Relaxed crystal structures

ErBiO3 (R3c), relaxed in HSE06:
{"group": "R3c", "cell": {"a": 6.031, "c": 15.197}, "sites": [["Er", "6a", 0, 0, 0], ["Bi", "6a", 0, 0, 0.2057], ["O", "18b", 0.0393, 0.4367, 0.2769]]}

ErBiO3 (Pnma), relaxed in HSE06:
{"group": "Pnma", "cell": {"a": 6.175, "b": 8.321, "c": 5.704}, "sites": [["Er", "4b", 0, 0, 0.5], ["Bi", "4c", 0.03, 0.25, -0.0125], ["O", "4c", 0.451, 0.25, 0.1457], ["O", "8d", 0.3191, 0.0659, 0.6656]]}

Ba5Bi3O (I4/mcm), relaxed in HSE06:
{"group": "I4/mcm", "cell": {"a": 9.33, "c": 16.15}, "sites": [["Ba", "4c", 0, 0, 0], ["Ba", "16l", 0.149, 0.649, 0.1537], ["Bi", "4a", 0, 0, 0.25], ["Bi", "8h", 0.3623, 0.8623, 0], ["O", "4b", 0, 0.5, 0.25]]}

Ba5Bi3O (Fmmm), relaxed in HSE06:
{"group": "Fmmm", "cell": {"a": 12.809, "b": 13.789, "c": 15.974}, "sites": [["Ba", "8e", 0.25, 0.25, 0], ["Ba", "16m", 0, 0.1485, 0.161], ["Ba", "16n", 0.3522, 0, 0.1452], ["Bi", "8f", 0.25, 0.25, 0.25], ["Bi", "8g", 0.1206, 0, 0], ["Bi", "8h", 0, 0.3458, 0], ["O", "8i", 0, 0, 0.2556]]}
